Relaxed structures from a DFT study of self-trapped holes (a peroxide at charge +2) in amorphous In-Ga-Zn oxide (In:Ga:Zn = 1:1:4)

They can include metastable forms and reference structures, such as a clean host or a free molecule. Learned potentials proposed many of the starting structures, and made any amorphous part.

A periodic cell (Ga12In12O84Zn48, charge +2), relaxed in r2SCAN:
156
Lattice="12.5209 0 0 0 12.5209 0 0 0 12.5209" pbc="T T T"
Zn 11.874 8.013 0.148
O 6.014 4.394 0.217
Zn 7.72 10.57 0.222
Ga 7.375 7.607 0.337
Zn 10.783 2.506 0.411
O 3.054 3.641 0.436
O 8.676 8.922 0.393
O 5.255 1.042 0.609
O 8.845 3.52 0.64
In 9.854 5.352 0.599
O 5.779 8.435 0.651
Ga 3.651 1.905 0.78
In 2.03 9.465 0.856
O 0.25 2.565 1.032
In 1.029 0.518 1.292
O 0.826 5.351 1.272
O 8.145 6.398 1.566
O 11.067 11.286 1.834
O 12.418 8.533 1.897
O 1.877 11.224 1.956
O 7.473 11.265 1.993
In 9.3 12.442 2.004
Zn 6.269 0.332 2.065
O 10.417 1.688 2.137
Ga 12.43 4.112 2.228
In 6.474 4.86 2.169
O 2.857 8.119 2.217
O 2.786 1.339 2.32
Zn 1.354 6.892 2.331
Zn 8.814 2.844 2.528
O 10.718 4.797 2.478
In 4.883 8.39 2.584
Ga 11.365 9.744 2.746
O 7.84 1.182 2.94
Zn 8.645 7.682 2.999
O 5.287 6.339 3.137
O 4.973 3.536 3.21
Zn 3.311 11.66 3.203
O 0.367 0.598 3.517
O 7.948 4.241 3.549
O 6.846 8.518 3.482
O 4.976 0.219 3.602
O 9.721 9.272 3.595
Zn 7.79 10.175 3.555
Zn 1.82 2.02 3.802
O 0.366 3.318 3.837
Zn 11.367 1.752 3.896
Ga 4.913 1.984 4.149
Zn 9.724 5.191 4.128
O 0.684 6.51 4.098
O 4.409 10.034 4.146
Zn 4.27 5.081 4.23
O 12.242 10.032 4.39
O 8.667 6.719 4.713
Zn 6.607 7.026 4.728
Ga 0.554 11.672 4.661
Zn 8.232 0.953 4.871
Zn 0.384 8.171 4.943
O 9.877 2.052 4.992
Zn 5.633 11.389 4.957
O 7.582 11.386 5.011
O 2.366 11.621 5.068
O 3.278 2.025 5.25
O 6.372 2.14 5.308
Zn 7.029 3.982 5.268
In 0.46 4.835 5.3
O 2.76 4.872 5.415
Zn 10.394 9.322 5.444
O 5.699 5.425 5.655
Zn 3.173 9.809 5.678
O 10.914 4.918 5.762
O 1.871 8.48 6.169
O 12.255 12.312 6.173
Zn 3.205 0.303 6.383
Zn 9.893 3.335 6.413
O 11.473 8.041 6.358
Ga 2.77 3.34 6.471
Zn 2.523 6.635 6.454
Zn 8.411 6.378 6.606
O 8.221 4.423 6.706
O 5.113 12.507 6.662
O 0.913 3.081 6.772
O 8.12 0.643 6.905
O 6.832 7.6 6.894
Zn 8.125 11.168 6.878
Ga 6.38 1.307 6.986
O 10.005 10.382 7.124
O 0.88 5.832 7.229
Zn 0.402 1.298 7.29
Ga 5.579 6.276 7.303
In 11.255 6.244 7.466
O 3.971 7.02 7.576
Ga 11.525 11.393 7.618
O 3.559 10.36 7.655
Zn 0.743 8.426 7.86
O 2.175 0.605 8.063
O 6.759 10.65 8.141
Zn 9.54 0.894 8.239
O 3.178 3.527 8.242
O 9.333 6.77 8.236
O 6.233 2.528 8.274
O 9.721 2.762 8.277
Zn 1.974 11.193 8.334
O 0.281 10.356 8.429
Zn 5.014 11.467 8.433
Zn 7.832 3.588 8.453
Zn 6.891 8.713 8.499
Zn 10.13 8.707 8.469
O 11.587 0.513 8.556
Zn 3.747 8.632 8.654
In 1.112 4.296 8.76
O 6.125 5.466 8.876
Zn 5.02 3.848 8.994
O 11.574 4.845 9.026
O 11.773 7.77 9.089
O 2.002 8.425 9.434
O 8.598 9.059 9.601
O 9.121 12.154 9.597
Zn 8.276 6.141 9.715
O 5.362 8.572 9.768
Zn 7.77 10.842 9.839
In 2.992 1.723 9.88
O 4.33 0.011 9.996
In 10.376 3.564 10.108
O 1.008 2.575 10.167
O 8.414 4.272 10.247
Zn 12.26 1.012 10.336
Zn 11.901 6.293 10.444
Zn 5.57 6.724 10.432
Zn 0.475 9.388 10.412
O 4.444 3.068 10.649
O 1.21 5.449 10.569
Zn 2.356 7.057 10.852
Ga 8.969 0.666 11.088
O 10.549 1.683 11.136
O 7.415 1.571 11.174
O 3.984 6.08 11.233
O 7.349 6.843 11.205
Zn 9.557 8.557 11.213
Zn 5.823 0.471 11.314
O 6.528 11.054 11.323
O 1.133 11.196 11.345
O 11.27 9.511 11.408
Zn 5.26 9.484 11.537
Zn 3.152 11.776 11.54
Zn 7.413 3.394 11.801
O 10.55 6.85 11.81
O 0.118 12.204 11.815
O 11.329 4.212 11.913
Ga 4.35 4.433 11.928
O 1.185 8.149 11.991
O 2.549 1.005 12.054
In 1.072 3.984 12.103
O 3.61 10.12 12.188
Zn 11.006 11.085 12.369
O 9.26 11.991 12.454

A periodic cell (Ga12In12O84Zn48, charge +2), relaxed in HSE06:
156
Lattice="12.5209 0 0 0 12.5209 0 0 0 12.5209" pbc="T T T"
O 6.008 4.383 0.23
Zn 11.885 8.032 0.164
Zn 7.734 10.576 0.223
Ga 7.379 7.602 0.32
Zn 10.789 2.518 0.401
O 3.056 3.643 0.423
O 8.668 8.919 0.361
O 5.252 1.043 0.615
O 8.864 3.538 0.626
In 9.868 5.36 0.606
O 5.787 8.427 0.656
Ga 3.659 1.916 0.785
In 2.086 9.459 0.869
O 0.255 2.568 1.03
In 1.069 0.534 1.284
O 0.842 5.345 1.289
O 8.149 6.401 1.551
O 11.038 11.265 1.846
O 12.388 8.504 1.934
O 1.895 11.23 1.928
O 7.489 11.271 1.989
In 9.301 12.447 1.986
Zn 6.269 0.329 2.073
O 10.414 1.684 2.119
Ga 12.435 4.111 2.228
In 6.463 4.865 2.168
O 2.871 8.116 2.229
O 2.785 1.367 2.319
Zn 1.331 6.906 2.356
Zn 8.806 2.839 2.499
O 10.728 4.802 2.471
In 4.895 8.37 2.578
Ga 11.348 9.734 2.759
O 7.853 1.174 2.929
Zn 8.627 7.674 3.005
O 5.29 6.333 3.131
O 4.974 3.531 3.218
Zn 3.309 11.623 3.222
O 0.371 0.587 3.509
O 7.938 4.234 3.522
O 6.833 8.521 3.486
Zn 7.793 10.175 3.549
O 4.965 0.221 3.599
O 9.706 9.265 3.601
Zn 1.811 2.016 3.807
O 0.361 3.323 3.837
Zn 11.366 1.753 3.87
Zn 9.722 5.18 4.125
O 0.693 6.511 4.134
Ga 4.897 1.98 4.151
Zn 4.272 5.073 4.231
O 4.4 10.024 4.155
O 12.224 10.036 4.397
O 8.652 6.697 4.704
Zn 6.608 7.03 4.736
Ga 0.545 11.672 4.664
Zn 8.237 0.956 4.864
O 9.889 2.038 4.992
Zn 0.351 8.165 4.986
Zn 5.624 11.392 4.958
O 7.571 11.383 5.006
O 2.353 11.612 5.072
Zn 7.019 3.981 5.247
O 3.27 2.026 5.257
O 6.361 2.136 5.3
In 0.453 4.828 5.304
O 2.753 4.865 5.413
Zn 10.386 9.343 5.446
O 5.697 5.429 5.651
Zn 3.157 9.802 5.693
O 10.917 4.918 5.768
O 1.846 8.48 6.193
O 12.265 12.309 6.179
Zn 3.203 0.301 6.382
Zn 9.897 3.327 6.408
Zn 2.507 6.63 6.449
O 11.418 8.03 6.37
Ga 2.751 3.343 6.471
Zn 8.412 6.354 6.603
O 8.216 4.402 6.686
O 5.111 12.512 6.666
O 0.904 3.079 6.772
O 8.115 0.65 6.899
O 6.843 7.59 6.897
Zn 8.115 11.181 6.872
Ga 6.379 1.309 6.973
O 10.006 10.403 7.117
O 0.875 5.811 7.235
Zn 0.407 1.294 7.301
Ga 5.573 6.286 7.293
In 11.265 6.229 7.476
O 3.977 7.056 7.526
Ga 11.53 11.392 7.617
O 3.548 10.371 7.665
Zn 0.75 8.425 7.896
O 2.181 0.611 8.068
O 6.759 10.653 8.143
Zn 9.541 0.898 8.234
O 3.162 3.536 8.234
O 9.342 6.739 8.227
O 6.233 2.523 8.262
O 9.728 2.764 8.28
Zn 1.963 11.207 8.345
Zn 7.838 3.572 8.437
Zn 10.136 8.683 8.428
O 0.276 10.354 8.429
Zn 5.01 11.471 8.433
Zn 6.889 8.718 8.497
O 11.585 0.504 8.555
Zn 3.74 8.634 8.65
In 1.114 4.291 8.771
O 6.095 5.47 8.861
Zn 5.012 3.836 8.976
O 11.583 4.829 9.032
O 11.774 7.747 9.085
O 2.009 8.428 9.462
O 8.621 9.047 9.582
O 9.107 12.173 9.596
Zn 8.271 6.134 9.709
O 5.358 8.574 9.765
Zn 7.79 10.83 9.829
In 2.993 1.728 9.894
O 4.323 0.024 10.006
In 10.369 3.572 10.108
O 1.023 2.572 10.165
O 8.414 4.267 10.23
Zn 12.254 1.022 10.334
Zn 11.898 6.278 10.448
Zn 5.56 6.725 10.418
Zn 0.491 9.404 10.436
O 4.429 3.081 10.64
O 1.213 5.438 10.579
Zn 2.348 7.053 10.877
Ga 8.97 0.673 11.086
O 10.544 1.698 11.124
O 7.421 1.574 11.192
O 3.987 6.085 11.25
O 7.34 6.839 11.193
Zn 9.581 8.56 11.204
Zn 5.834 0.468 11.324
O 6.547 11.053 11.317
O 1.131 11.252 11.283
O 11.288 9.517 11.424
Zn 5.273 9.492 11.54
Zn 3.152 11.785 11.545
Zn 7.421 3.403 11.802
O 10.568 6.848 11.828
O 0.146 12.203 11.803
O 11.336 4.219 11.905
Ga 4.352 4.437 11.926
O 1.202 8.175 12.025
O 2.552 1.013 12.072
In 1.075 3.994 12.116
O 3.631 10.139 12.204
Zn 11.026 11.096 12.381
O 9.277 12.003 12.447

A periodic cell (Ga12In12O84Zn48, charge +1, net moment 1 μB), relaxed in r2SCAN:
156
Lattice="12.5209 0 0 0 12.5209 0 0 0 12.5209" pbc="T T T"
O 6.01 4.391 0.213
Zn 11.938 8.039 0.154
Zn 7.738 10.575 0.215
Ga 7.396 7.605 0.322
Zn 10.829 2.469 0.383
O 3.044 3.603 0.432
O 8.687 8.924 0.375
O 5.27 1.061 0.612
In 9.877 5.356 0.6
O 8.826 3.552 0.654
O 5.788 8.395 0.668
Ga 3.63 1.852 0.753
In 2.081 9.446 0.97
O 0.25 2.629 1.067
In 0.969 0.495 1.275
O 0.827 5.381 1.265
O 8.157 6.403 1.564
O 12.436 8.523 1.93
O 11.012 11.252 1.875
O 1.802 11.193 2.034
O 7.46 11.251 1.993
In 9.289 12.441 1.99
Zn 6.259 0.32 2.061
O 10.41 1.688 2.113
Ga 12.437 4.141 2.237
In 6.485 4.851 2.158
O 2.751 1.292 2.288
O 2.881 8.067 2.292
Zn 1.358 6.872 2.366
Zn 8.821 2.843 2.523
O 10.724 4.82 2.489
In 4.907 8.395 2.607
Ga 11.359 9.727 2.766
O 7.832 1.18 2.927
Zn 8.638 7.665 3.008
O 5.311 6.33 3.146
O 4.975 3.535 3.218
Zn 3.281 11.68 3.203
O 0.345 0.608 3.495
O 6.851 8.522 3.516
O 4.961 0.222 3.595
O 7.945 4.239 3.55
O 9.712 9.238 3.607
Zn 7.809 10.176 3.557
Zn 1.81 2.012 3.772
O 0.37 3.327 3.843
Zn 11.354 1.758 3.883
Zn 9.724 5.183 4.135
O 0.64 6.49 4.107
Ga 4.905 1.981 4.155
Zn 4.275 5.08 4.232
O 4.389 10.039 4.158
O 12.219 10.036 4.42
O 8.656 6.705 4.725
Zn 6.61 7.004 4.732
Ga 0.521 11.695 4.658
Zn 8.221 0.952 4.861
O 9.839 2.099 4.937
Zn 0.373 8.166 4.941
Zn 5.619 11.383 4.945
O 7.569 11.394 5.005
O 2.33 11.632 5.072
O 3.265 2.016 5.237
O 6.37 2.135 5.307
Zn 7.026 3.979 5.268
In 0.453 4.823 5.321
O 2.76 4.865 5.41
Zn 10.377 9.311 5.454
O 5.697 5.425 5.669
Zn 3.136 9.837 5.704
O 10.905 4.913 5.774
O 1.888 8.439 6.13
O 12.157 12.416 6.107
O 11.452 8.014 6.345
Zn 3.185 0.276 6.406
Zn 9.88 3.329 6.401
Ga 2.76 3.325 6.466
Zn 2.537 6.616 6.454
Zn 8.412 6.381 6.621
O 5.11 12.501 6.649
O 8.21 4.427 6.711
O 0.903 3.088 6.779
O 8.128 0.644 6.902
O 6.839 7.599 6.935
Zn 8.107 11.167 6.877
Ga 6.381 1.294 6.985
O 9.973 10.384 7.102
O 0.882 5.834 7.239
Zn 0.396 1.3 7.324
Ga 5.581 6.276 7.318
In 11.255 6.243 7.475
Ga 11.52 11.407 7.54
O 3.979 7.036 7.574
O 3.505 10.389 7.674
Zn 0.736 8.423 7.813
O 2.179 0.649 8.051
O 6.747 10.632 8.141
O 3.177 3.558 8.226
O 9.337 6.775 8.247
O 0.273 10.306 8.168
Zn 9.565 0.884 8.251
O 6.23 2.528 8.26
O 9.724 2.756 8.254
Zn 5 11.458 8.421
Zn 7.83 3.576 8.451
Zn 6.884 8.705 8.547
Zn 10.141 8.728 8.464
Zn 1.946 11.239 8.545
O 11.606 0.475 8.589
Zn 3.737 8.656 8.632
In 1.121 4.294 8.772
O 6.107 5.464 8.892
Zn 5.009 3.837 8.987
O 11.579 4.851 9.028
O 11.772 7.783 9.101
O 2.001 8.335 9.401
O 8.618 9.067 9.623
O 9.085 12.161 9.594
Zn 8.268 6.147 9.714
O 5.326 8.585 9.809
Zn 7.751 10.842 9.844
In 2.976 1.692 9.898
O 4.38 0.015 9.976
In 10.372 3.571 10.091
O 1.001 2.586 10.177
O 8.408 4.276 10.232
Zn 12.266 0.944 10.425
Zn 11.894 6.297 10.447
Zn 5.547 6.721 10.446
Zn 0.536 9.382 10.392
O 1.594 11.066 10.473
O 4.429 3.06 10.638
O 1.2 5.459 10.585
Zn 2.36 7.042 10.873
Ga 8.95 0.67 11.09
O 10.483 1.729 11.098
O 7.396 1.578 11.174
O 7.333 6.836 11.198
Zn 9.634 8.617 11.225
Zn 5.815 0.469 11.317
O 3.977 6.061 11.261
O 6.52 11.042 11.333
O 11.357 9.56 11.429
Zn 3.163 11.694 11.464
Zn 5.242 9.489 11.593
Zn 7.421 3.397 11.802
O 10.59 6.885 11.837
O 11.319 4.223 11.903
Ga 4.343 4.404 11.934
O 2.584 0.946 12.004
O 1.262 8.217 12.018
In 1.063 3.979 12.105
O 12.451 12.481 12.064
Zn 11.09 11.172 12.373
O 9.25 11.982 12.444
O 3.721 10.223 12.459

A periodic cell (Ga12In12O84Zn48, charge +1, net moment 1 μB), relaxed in HSE06:
156
Lattice="12.5209 0 0 0 12.5209 0 0 0 12.5209" pbc="T T T"
O 6.002 4.382 0.232
Zn 11.928 8.07 0.175
Zn 7.744 10.585 0.227
Ga 7.399 7.596 0.315
Zn 10.834 2.485 0.38
O 3.043 3.6 0.413
O 8.671 8.923 0.366
O 5.242 1.037 0.608
O 8.854 3.569 0.635
In 9.89 5.367 0.61
Ga 3.614 1.851 0.738
O 5.795 8.383 0.669
In 2.114 9.447 0.933
O 0.241 2.653 1.067
In 0.955 0.489 1.278
O 0.847 5.382 1.278
O 8.158 6.404 1.556
O 10.971 11.242 1.9
O 12.396 8.504 1.965
O 1.824 11.187 1.987
O 7.466 11.261 2.001
In 9.28 12.453 1.981
Zn 6.248 0.321 2.065
O 10.4 1.69 2.106
Ga 12.445 4.154 2.24
In 6.465 4.863 2.163
O 2.713 1.304 2.256
O 2.888 8.082 2.27
Zn 1.342 6.896 2.373
Zn 8.803 2.842 2.49
O 10.734 4.837 2.486
In 4.909 8.381 2.591
Ga 11.335 9.724 2.783
O 7.83 1.181 2.916
Zn 8.623 7.664 3.014
O 5.301 6.332 3.14
O 4.969 3.532 3.229
Zn 3.271 11.639 3.209
O 0.339 0.592 3.504
O 7.932 4.235 3.523
O 6.836 8.525 3.511
O 4.937 0.234 3.588
O 9.701 9.234 3.633
Zn 7.81 10.175 3.559
Zn 1.799 2.004 3.765
O 0.366 3.333 3.844
Zn 11.35 1.771 3.86
Zn 9.722 5.177 4.131
O 0.652 6.484 4.124
O 4.389 10.037 4.148
Ga 4.893 1.982 4.164
Zn 4.272 5.075 4.235
O 12.206 10.04 4.429
O 8.645 6.688 4.715
Zn 6.608 7.015 4.737
Ga 0.512 11.694 4.679
Zn 8.223 0.963 4.855
O 9.851 2.084 4.949
Zn 5.611 11.399 4.936
Zn 0.361 8.158 4.954
O 7.559 11.398 5.001
O 2.323 11.623 5.074
O 3.252 2.016 5.241
Zn 7.022 3.98 5.248
O 6.362 2.135 5.303
In 0.446 4.819 5.322
O 2.75 4.858 5.41
Zn 10.399 9.335 5.471
O 5.699 5.427 5.657
Zn 3.142 9.824 5.699
O 10.909 4.923 5.782
O 1.876 8.442 6.13
O 12.186 12.392 6.149
Zn 3.182 0.275 6.404
Zn 9.887 3.33 6.401
O 11.452 8.018 6.38
Ga 2.736 3.326 6.463
Zn 2.523 6.611 6.453
Zn 8.419 6.362 6.615
O 5.109 12.511 6.648
O 8.208 4.414 6.692
O 0.891 3.08 6.785
O 8.125 0.651 6.902
O 6.854 7.588 6.927
Zn 8.108 11.182 6.868
Ga 6.384 1.298 6.976
O 9.984 10.4 7.114
O 0.879 5.813 7.242
Ga 5.583 6.28 7.301
Zn 0.404 1.293 7.361
In 11.272 6.235 7.49
O 3.995 7.064 7.512
Ga 11.525 11.408 7.58
O 3.523 10.379 7.659
Zn 0.739 8.422 7.814
O 2.187 0.628 8.07
O 6.758 10.634 8.138
O 6.233 2.527 8.249
O 3.161 3.555 8.215
O 9.355 6.761 8.234
O 0.257 10.302 8.241
Zn 9.563 0.895 8.256
O 9.729 2.764 8.259
Zn 7.833 3.575 8.437
Zn 10.145 8.71 8.45
Zn 5.008 11.459 8.411
Zn 6.883 8.712 8.532
Zn 1.962 11.21 8.517
O 11.604 0.472 8.615
Zn 3.736 8.641 8.627
In 1.119 4.286 8.782
O 6.082 5.464 8.871
Zn 5.001 3.826 8.966
O 11.583 4.843 9.032
O 11.774 7.775 9.132
O 2.005 8.317 9.396
O 8.63 9.054 9.615
O 9.069 12.186 9.602
Zn 8.286 6.16 9.717
O 5.333 8.575 9.793
Zn 7.772 10.832 9.836
In 2.983 1.699 9.901
O 4.399 0.031 9.967
In 10.361 3.583 10.09
O 1.014 2.588 10.17
O 8.408 4.287 10.215
Zn 5.546 6.712 10.429
Zn 0.475 9.302 10.357
Zn 12.256 0.979 10.467
Zn 11.887 6.264 10.475
O 1.698 10.963 10.482
O 4.421 3.076 10.626
O 1.205 5.441 10.589
Zn 2.353 7.033 10.877
Ga 8.949 0.683 11.098
O 10.468 1.756 11.095
O 7.405 1.596 11.194
O 7.33 6.832 11.192
Zn 9.639 8.627 11.233
Zn 5.839 0.479 11.312
O 3.983 6.064 11.271
O 6.539 11.04 11.328
O 11.35 9.578 11.449
Zn 3.253 11.731 11.497
Zn 5.274 9.478 11.582
Zn 7.433 3.422 11.802
O 11.324 4.25 11.885
Ga 4.344 4.406 11.93
O 10.591 6.89 11.859
O 2.593 0.954 11.968
O 1.252 8.216 12.028
In 1.064 3.991 12.118
O 12.447 12.509 12.096
O 3.74 10.206 12.429
Zn 11.097 11.197 12.396
O 9.244 12.001 12.45

A periodic cell (Ga12In12O84Zn48, charge +1, net moment 1 μB), relaxed in HSE06:
156
Lattice="12.5209 0 0 0 12.5209 0 0 0 12.5209" pbc="T T T"
O 5.913 4.449 0.158
Zn 11.911 8.056 0.199
Zn 7.709 10.632 0.234
Zn 11.169 2.107 0.303
Ga 7.41 7.666 0.323
O 8.678 8.994 0.337
O 3.01 3.59 0.384
O 5.229 1.027 0.598
In 9.856 5.31 0.62
Ga 3.614 1.86 0.722
O 5.803 8.487 0.676
O 8.421 3.827 0.866
In 2.118 9.406 0.947
O 0.365 2.68 1.148
In 1.056 0.468 1.343
O 0.813 5.425 1.287
O 8.198 6.509 1.568
O 12.433 8.555 1.964
O 1.937 11.171 1.979
O 7.454 11.288 2.018
O 10.946 11.261 1.952
In 9.268 12.488 1.997
Zn 6.255 0.362 2.072
O 10.401 1.74 2.059
In 6.639 4.815 2.056
Ga 12.42 4.173 2.243
O 2.782 1.325 2.286
O 2.929 8.057 2.266
Zn 1.348 6.902 2.405
Zn 8.856 2.876 2.547
O 10.713 4.832 2.505
In 4.953 8.334 2.613
Ga 11.348 9.741 2.81
O 7.843 1.211 2.941
Zn 8.656 7.688 3.044
O 5.407 6.289 3.088
O 5.038 3.513 3.187
Zn 3.338 11.607 3.256
O 0.377 0.602 3.508
O 6.853 8.536 3.539
O 4.976 0.229 3.615
O 7.979 4.269 3.614
Zn 7.812 10.191 3.564
Zn 1.822 2.066 3.747
O 9.718 9.254 3.653
Zn 11.375 1.786 3.828
O 0.366 3.358 3.853
Ga 4.926 1.993 4.153
Zn 4.336 5.054 4.175
Zn 9.723 5.201 4.168
O 0.655 6.522 4.154
O 4.419 10.028 4.187
O 12.237 10.054 4.441
Zn 6.651 6.958 4.699
Ga 0.546 11.704 4.688
O 8.687 6.743 4.763
Zn 8.244 0.973 4.873
O 9.888 2.081 4.943
Zn 0.366 8.188 4.999
Zn 5.651 11.396 4.965
O 7.598 11.403 5.022
O 2.353 11.624 5.084
O 3.275 2.055 5.225
O 6.371 2.148 5.325
Zn 7.018 3.995 5.278
In 0.451 4.838 5.332
O 2.779 4.885 5.371
Zn 10.383 9.327 5.487
O 5.692 5.445 5.665
Zn 3.168 9.825 5.73
O 10.92 4.934 5.806
O 1.88 8.464 6.176
O 12.225 12.387 6.158
Zn 3.224 0.329 6.359
Zn 9.883 3.333 6.401
Ga 2.751 3.366 6.446
Zn 2.539 6.618 6.436
O 11.452 8.041 6.41
O 5.135 0.004 6.66
O 8.214 4.429 6.719
Zn 8.412 6.374 6.654
O 0.903 3.111 6.775
O 8.149 0.671 6.911
Zn 8.135 11.204 6.898
Ga 6.408 1.318 6.994
O 6.861 7.591 6.959
O 10.016 10.411 7.133
Zn 0.407 1.324 7.345
O 0.89 5.832 7.258
Ga 5.58 6.296 7.313
In 11.274 6.241 7.504
O 3.987 7.075 7.53
Ga 11.542 11.425 7.588
O 3.542 10.389 7.682
Zn 0.77 8.418 7.875
O 2.217 0.69 8.005
O 6.772 10.637 8.144
O 3.164 3.592 8.202
Zn 9.577 0.922 8.286
O 6.258 2.53 8.284
O 9.736 2.791 8.266
O 9.368 6.769 8.269
O 0.31 10.35 8.303
Zn 5.032 11.47 8.405
Zn 7.848 3.609 8.472
Zn 6.901 8.711 8.546
Zn 10.148 8.718 8.452
Zn 2.014 11.279 8.472
O 11.6 0.484 8.594
Zn 3.746 8.647 8.657
In 1.117 4.295 8.792
O 6.079 5.458 8.877
Zn 5.002 3.827 8.965
O 11.585 4.861 9.072
O 11.785 7.806 9.129
O 2.006 8.402 9.44
O 8.649 9.069 9.631
O 9.035 12.192 9.599
Zn 8.335 6.181 9.783
O 5.353 8.568 9.79
In 2.958 1.724 9.859
Zn 7.759 10.828 9.857
O 4.356 0.04 9.952
In 10.392 3.56 10.122
O 1.008 2.578 10.163
O 8.44 4.301 10.263
O 1.238 11.473 10.311
Zn 12.38 0.773 10.441
Zn 5.555 6.701 10.438
Zn 0.538 9.431 10.42
Zn 11.892 6.326 10.462
O 4.384 3.067 10.614
O 1.179 5.454 10.61
Zn 2.328 7.071 10.871
O 10.476 1.705 11.016
Ga 8.931 0.698 11.092
O 7.389 1.619 11.205
O 3.941 6.088 11.216
O 7.325 6.861 11.217
Zn 9.676 8.668 11.243
Zn 5.818 0.498 11.299
O 6.497 11.064 11.327
Zn 3.156 11.732 11.377
O 11.381 9.637 11.495
Zn 5.244 9.495 11.556
Zn 7.351 3.451 11.785
Ga 4.278 4.433 11.894
O 10.596 6.87 11.867
O 2.544 0.908 11.99
O 11.257 4.12 12.003
O 1.21 8.23 12.024
In 1.037 4.017 12.138
O 3.516 10.096 12.098
O 12.225 0.26 12.345
Zn 11.075 11.229 12.461
O 9.217 12.034 12.466
